Relaxed surfaces of Te5Se2Be7 (P21)

Miller indices refer to the conventional cell with roughly a = 14.0 Å, b = 6.4 Å, c = 6.7 Å, beta = 103.9°. A slab's termination, or an adsorbate's site, needn't be the most stable one. Unless it was free, the lattice is the bulk crystal's, which may come from another functional.

A (100) slab (14 Be, 4 Se and 10 Te atoms), relaxed in r2SCAN with the first 12 atoms held:
28
Lattice="6.3868 0 0 0 6.7053 0 0 0 26.0014" pbc="T T F"
Be 5.629 2.185 10.882
Te 3.191 2.226 10.962
Te 0.003 4.493 10.99
Be 2.437 4.539 11.119
Be 2.437 0.983 12.913
Te 0.002 1.088 12.928
Se 3.193 5.581 12.95
Be 5.445 5.564 12.942
Be 2.433 4.534 14.783
Te 3.194 2.228 14.855
Te 0.001 4.496 14.899
Be 5.626 2.19 14.971
Te 6.373 4.473 6.941
Se 3.202 2.196 7.134
Be 2.218 4.038 7.571
Be 5.274 2.5 7.675
Be 2.292 1.215 8.906
Se 6.377 1.131 9.004
Te 3.198 5.644 9.041
Be 5.655 5.679 8.953
Se 0.002 1.147 16.834
Te 3.205 5.644 16.815
Be 2.277 1.195 16.899
Be 5.655 5.701 16.919
Be 5.408 2.51 18.248
Be 2.205 4.155 18.37
Te 3.19 2.119 18.969
Te 6.365 4.561 18.96

A (100) slab (14 Be, 4 Se and 10 Te atoms), relaxed in r2SCAN:
28
Lattice="6.3868 0 0 0 6.7053 0 0 0 26.1043" pbc="T T F"
Te 3.195 5.544 7.024
Se 0.014 1.167 7.183
Be 2.069 0.808 7.628
Be 5.419 6.032 7.623
Be 5.671 2.152 9.025
Te 3.231 2.239 9.126
Te 0.038 4.472 9.114
Be 2.484 4.576 9.17
Be 2.478 0.985 11.1
Te 0.039 1.091 11.123
Se 3.23 5.577 11.066
Be 5.483 5.559 11.097
Be 2.475 4.542 12.92
Te 3.234 2.231 13.045
Te 0.04 4.493 13.059
Be 5.668 2.182 13.184
Se 0.036 1.147 15.038
Be 2.289 1.165 15.008
Te 3.232 5.633 14.981
Be 5.671 5.739 15.004
Be 5.678 2.148 16.934
Te 3.231 2.252 16.991
Te 0.038 4.485 16.978
Be 2.477 4.572 17.079
Be 2.226 0.692 18.481
Be 5.262 5.916 18.476
Se 3.207 5.557 18.922
Te 0.002 1.18 19.08

A (20-1) slab (28 Be, 8 Se and 20 Te atoms), relaxed in r2SCAN with the first 23 atoms held:
56
Lattice="6.3868 0 0 0 16.876 0 0 0 24.4649" pbc="T T F"
Se 3.183 6.866 10.145
Be 2.435 8.968 10.411
Te 6.385 9.056 10.426
Be 5.626 13.499 10.852
Te 3.194 13.57 10.952
Be 2.437 15.871 11.111
Te 0.002 15.796 11.187
Te 3.195 3.301 11.745
Be 5.633 3.265 11.849
Be 2.439 5.611 11.849
Te 0.001 5.575 11.953
Te 3.195 9.955 12.512
Be 5.63 9.881 12.587
Te 0.001 12.182 12.746
Be 2.433 12.252 12.846
Te 3.191 16.696 13.272
Be 5.629 16.784 13.288
Se 6.376 2.009 13.553
Be 2.275 2.052 13.635
Te 3.197 6.431 14.004
Be 5.63 6.562 14.045
Be 2.251 8.637 14.31
Se 0 8.653 14.301
Te 3.165 13.916 6.974
Te 6.37 16.249 7.19
Te 3.176 3.803 7.719
Be 5.398 14.155 7.658
Be 2.221 15.887 7.852
Se 0.003 6.053 8.144
Be 5.411 4.172 8.379
Te 3.144 10.311 8.473
Be 2.069 5.681 8.656
Be 2.339 12.573 8.847
Se 0.012 12.643 8.892
Be 5.341 10.743 9.093
Be 5.465 0.189 9.298
Se 3.195 0.238 9.378
Be 2.455 2.372 9.577
Te 0.003 2.418 9.662
Be 5.489 6.804 10.029
Se 3.187 13.097 14.808
Be 5.455 13.046 14.856
Be 2.448 15.227 15.121
Te 6.386 15.296 15.081
Be 2.148 4.768 15.353
Be 5.562 2.913 15.508
Se 3.19 2.867 15.555
Te 6.327 5.185 15.937
Be 5.399 9.839 15.851
Be 2.218 11.567 16.039
Te 3.158 9.448 16.459
Te 6.362 11.794 16.744
Be 2.182 1.363 16.803
Be 5.382 16.604 16.772
Te 3.15 16.133 17.283
Te 6.353 1.718 17.505

A (40-1) slab (56 Be, 16 Se and 40 Te atoms), relaxed in r2SCAN:
112
Lattice="6.3868 0 0 0 27.1046 0 0 0 25.6943" pbc="T T F"
Te 3.155 2.881 7.046
Te 3.142 6.824 7.014
Te 3.167 26.103 6.987
Te 3.162 14.549 7.111
Te 3.162 18.36 7.077
Se 3.174 10.683 7.174
Se 3.175 22.25 7.186
Be 5.351 2.747 7.748
Be 5.333 6.786 7.678
Be 5.189 10.7 7.719
Be 5.196 22.246 7.706
Be 5.356 14.665 7.831
Be 5.352 18.266 7.814
Be 5.342 26.233 7.768
Be 2.362 0.922 8.237
Be 2.543 8.849 8.233
Be 2.549 20.409 8.236
Be 2.546 24.099 8.227
Te 0.061 4.792 8.277
Be 2.547 4.859 8.342
Te 0.053 8.78 8.322
Be 2.548 12.496 8.265
Te 0.059 12.61 8.339
Te 0.058 20.322 8.323
Te 0.054 24.178 8.294
Se 0.025 0.94 8.351
Se 0.019 16.468 8.441
Be 2.405 16.464 8.414
Be 5.646 0.96 10.514
Se 3.232 4.859 10.522
Be 5.487 16.458 10.547
Te 3.214 0.982 10.552
Be 5.475 4.864 10.559
Te 3.225 8.745 10.607
Te 3.228 12.564 10.632
Se 3.214 16.458 10.562
Te 3.229 20.314 10.593
Te 3.227 24.171 10.608
Be 5.658 8.84 10.696
Be 5.662 12.485 10.712
Be 5.658 20.417 10.698
Be 5.658 24.063 10.666
Be 2.483 3.046 11.607
Be 2.487 6.663 11.619
Te 0.042 2.949 11.693
Te 0.047 6.766 11.716
Te 0.044 14.555 11.744
Be 2.487 14.64 11.652
Be 2.481 18.27 11.662
Se 0.04 22.246 11.732
Be 2.296 22.235 11.73
Te 0.04 26.109 11.723
Se 0.032 10.658 11.765
Te 0.039 18.356 11.752
Be 2.48 26.146 11.831
Be 2.323 10.649 11.85
Be 5.517 10.648 13.844
Te 3.233 2.941 13.942
Se 3.225 10.639 13.929
Be 5.673 22.255 13.864
Be 5.674 3.026 14.032
Te 3.237 6.741 13.951
Be 5.681 6.657 14.042
Te 3.24 14.53 13.979
Te 3.235 18.347 14.001
Te 3.234 22.292 13.971
Se 3.233 26.156 13.963
Be 5.489 26.166 13.964
Be 5.68 14.633 14.075
Be 5.677 18.25 14.087
Be 2.464 0.88 14.996
Be 2.469 8.811 14.983
Be 2.464 12.456 14.998
Be 2.465 24.339 15.028
Te 0.035 0.982 15.101
Se 0.021 4.839 15.132
Be 2.294 4.839 15.148
Te 0.034 8.733 15.062
Te 0.032 12.551 15.087
Be 2.282 16.432 15.135
Te 0.021 20.314 15.142
Te 0.034 24.23 15.086
Se 0.039 16.437 15.172
Be 2.453 20.337 15.18
Se 3.213 4.828 17.253
Be 5.598 4.833 17.28
Se 3.219 20.356 17.343
Te 3.251 0.975 17.371
Te 3.252 8.686 17.355
Be 5.742 8.8 17.429
Te 3.247 12.516 17.373
Be 5.741 16.437 17.352
Te 3.255 16.505 17.418
Te 3.247 24.223 17.4
Be 5.742 0.887 17.458
Be 5.736 12.448 17.461
Be 5.556 20.375 17.458
Be 5.739 24.302 17.467
Be 2.159 3.031 17.88
Be 2.163 6.632 17.863
Be 2.157 18.55 17.946
Be 2.148 22.168 17.926
Be 1.996 10.596 17.975
Be 2.14 14.51 18.016
Be 2.003 26.155 17.988
Se 6.367 10.614 18.52
Se 6.369 26.151 18.508
Te 6.355 2.936 18.617
Te 6.356 6.747 18.583
Te 6.349 18.415 18.648
Te 6.335 14.473 18.68
Te 6.36 22.298 18.707

A (10-1) slab (28 Be, 8 Se and 20 Te atoms), relaxed in r2SCAN:
56
Lattice="6.3868 0 0 0 13.9553 0 0 0 26.9559" pbc="T T F"
Te 6.384 9.918 6.916
Be 2.207 9.634 7.643
Se 3.21 7.747 7.704
Te 6.36 13.722 7.832
Be 5.269 8.196 8.048
Te 3.258 11.549 8.634
Be 2.165 13.662 8.567
Be 5.743 11.527 8.671
Te 6.367 3.539 8.792
Be 5.567 1.36 9.463
Be 2.179 3.233 9.471
Se 3.234 1.33 9.558
Be 2.481 7.271 9.733
Te 0.041 7.238 9.889
Te 3.228 5.077 10.548
Be 5.686 5.005 10.601
Se 0.044 11.015 10.8
Be 2.291 10.995 10.863
Be 5.678 8.993 11.426
Te 3.239 8.843 11.455
Te 0.031 0.824 11.696
Be 2.463 0.851 11.662
Be 5.679 12.53 12.283
Te 3.24 12.626 12.388
Se 0.023 4.579 12.71
Be 2.306 4.665 12.809
Te 3.232 2.454 13.318
Be 5.675 2.53 13.277
Te 0.039 8.271 13.638
Be 2.482 8.195 13.679
Be 5.499 6.059 14.147
Se 3.216 6.146 14.246
Te 0.047 12.053 14.568
Be 2.486 12.15 14.673
Te 3.224 9.9 15.26
Be 5.657 9.874 15.294
Be 2.485 1.732 15.53
Te 0.045 1.881 15.501
Be 5.485 13.685 16.093
Se 3.237 13.665 16.156
Te 0.035 5.647 16.408
Be 2.493 5.72 16.355
Te 3.234 3.487 17.067
Be 5.674 3.453 17.222
Se 0.04 9.394 17.398
Be 5.372 7.491 17.485
Be 2.373 9.365 17.493
Te 3.173 7.186 18.164
Te 0.064 13.131 18.322
Be 2.55 13.152 18.285
Be 5.358 11.017 18.389
Be 2.076 2.529 18.908
Te 3.166 10.958 19.124
Be 5.4 1.091 19.313
Se 0.016 2.977 19.252
Te 3.19 0.806 20.04

A (201) slab (42 Be, 12 Se and 30 Te atoms), relaxed in r2SCAN with the first 32 atoms held:
84
Lattice="6.3868 0 0 0 21.5439 0 0 0 27.0452" pbc="T T F"
Te 3.195 5.758 11.346
Be 5.63 5.83 11.423
Be 2.439 21.248 11.444
Te 0.001 21.351 11.484
Te 3.194 9.561 11.886
Be 5.626 9.458 11.953
Be 2.435 3.618 12.247
Te 6.385 3.637 12.159
Se 3.193 13.366 12.512
Be 5.445 13.357 12.496
Se 0 7.492 12.72
Be 2.251 7.5 12.736
Be 5.629 17.24 12.985
Te 3.191 17.221 13.073
Te 0.001 11.297 13.346
Be 2.433 11.4 13.28
Te 3.195 21.051 13.748
Be 2.437 15.028 13.809
Be 5.633 21.153 13.788
Te 0.002 15.1 13.887
Se 3.183 3.268 14.336
Be 5.468 3.184 14.375
Te 0.003 18.966 14.52
Be 2.437 18.921 14.649
Be 5.63 7.151 14.799
Te 3.197 7.106 14.928
Be 2.275 1.344 15.073
Se 6.376 1.261 15.112
Te 3.195 10.972 15.561
Be 5.63 11.044 15.639
Be 2.439 4.919 15.66
Te 0.001 5.022 15.7
Te 3.159 0.49 6.953
Te 3.138 4.372 7.451
Be 5.384 0.435 7.704
Te 6.361 19.83 7.823
Be 5.317 4.105 8.19
Se 3.146 8.141 8.231
Be 2.22 20.37 8.328
Be 2.326 2.29 8.393
Se 0.003 2.232 8.472
Be 5.164 8.038 8.748
Te 3.114 12.014 8.67
Be 2.516 6.16 8.994
Te 0.023 6.045 9.054
Be 5.308 11.926 9.319
Te 3.141 15.876 9.34
Be 2.517 9.815 9.536
Te 0.027 9.855 9.624
Be 5.354 15.896 10.029
Be 5.48 19.537 10.08
Se 3.176 19.581 10.127
Be 2.523 13.714 10.336
Te 0.036 13.783 10.256
Be 5.621 1.928 10.6
Te 3.184 1.898 10.676
Be 2.297 17.6 10.812
Se 6.37 17.607 10.889
Te 3.192 14.767 16.14
Be 5.65 14.746 16.231
Be 2.426 8.837 16.438
Te 6.378 8.859 16.367
Se 3.204 18.587 16.758
Be 5.541 18.563 16.805
Se 6.384 12.709 16.957
Be 2.144 16.703 17.036
Be 2.268 12.687 17.056
Te 3.223 0.87 17.322
Be 5.719 0.921 17.28
Be 2.135 20.306 17.566
Te 6.341 16.478 17.774
Te 3.223 4.758 18.025
Be 5.717 4.809 18.065
Be 2.117 2.697 18.334
Te 6.325 20.321 18.275
Be 5.552 8.392 18.64
Se 3.187 8.488 18.572
Be 5.409 11.897 18.746
Be 1.996 6.665 18.799
Te 6.301 2.617 18.945
Te 3.172 12.423 19.301
Se 6.362 6.476 19.372
Be 2.202 10.276 19.371
Te 6.352 10.2 20.09

A (100) slab (28 Be, 8 Se and 20 Te atoms), relaxed in r2SCAN with the first 32 atoms held:
56
Lattice="6.3868 0 0 0 6.7053 0 0 0 39.5457" pbc="T T F"
Be 2.437 0.983 12.913
Te 0.002 1.088 12.928
Se 3.193 5.581 12.95
Be 5.445 5.564 12.942
Be 2.433 4.534 14.783
Te 3.194 2.228 14.855
Te 0.001 4.496 14.899
Be 5.626 2.19 14.971
Se 0 1.143 16.804
Be 2.251 1.16 16.811
Te 3.195 5.636 16.826
Be 5.63 5.741 16.84
Be 5.63 2.185 18.635
Te 3.197 2.231 18.764
Te 6.385 4.498 18.791
Be 2.435 4.539 18.871
Be 2.439 0.991 20.708
Te 0.001 1.096 20.674
Se 3.183 5.579 20.717
Be 5.468 5.539 20.799
Be 2.275 4.547 22.499
Te 3.195 2.285 22.624
Be 5.633 2.39 22.59
Se 6.376 4.507 22.582
Be 5.629 5.547 24.427
Te 0.003 1.149 24.534
Te 3.191 5.588 24.507
Be 2.437 1.195 24.663
Se 3.193 2.237 26.494
Be 5.445 2.221 26.487
Be 2.437 4.345 26.458
Te 0.002 4.45 26.472
Te 6.369 4.481 6.92
Se 3.203 2.206 7.132
Be 2.215 4.051 7.553
Be 5.276 2.508 7.663
Be 2.292 1.226 8.904
Be 5.651 5.691 8.929
Se 6.378 1.139 8.991
Te 3.194 5.654 9.028
Be 5.633 2.181 10.875
Te 3.189 2.225 10.965
Te 6.385 4.505 10.959
Be 2.438 4.548 11.105
Be 2.432 1.188 28.317
Te 3.187 5.577 28.436
Te 6.384 1.164 28.465
Be 5.627 5.55 28.523
Te 3.194 2.292 30.368
Se 6.381 4.509 30.395
Be 5.644 2.36 30.485
Be 2.267 4.546 30.474
Be 5.398 5.872 31.81
Be 2.194 0.803 31.924
Te 6.356 1.217 32.523
Te 3.183 5.478 32.538
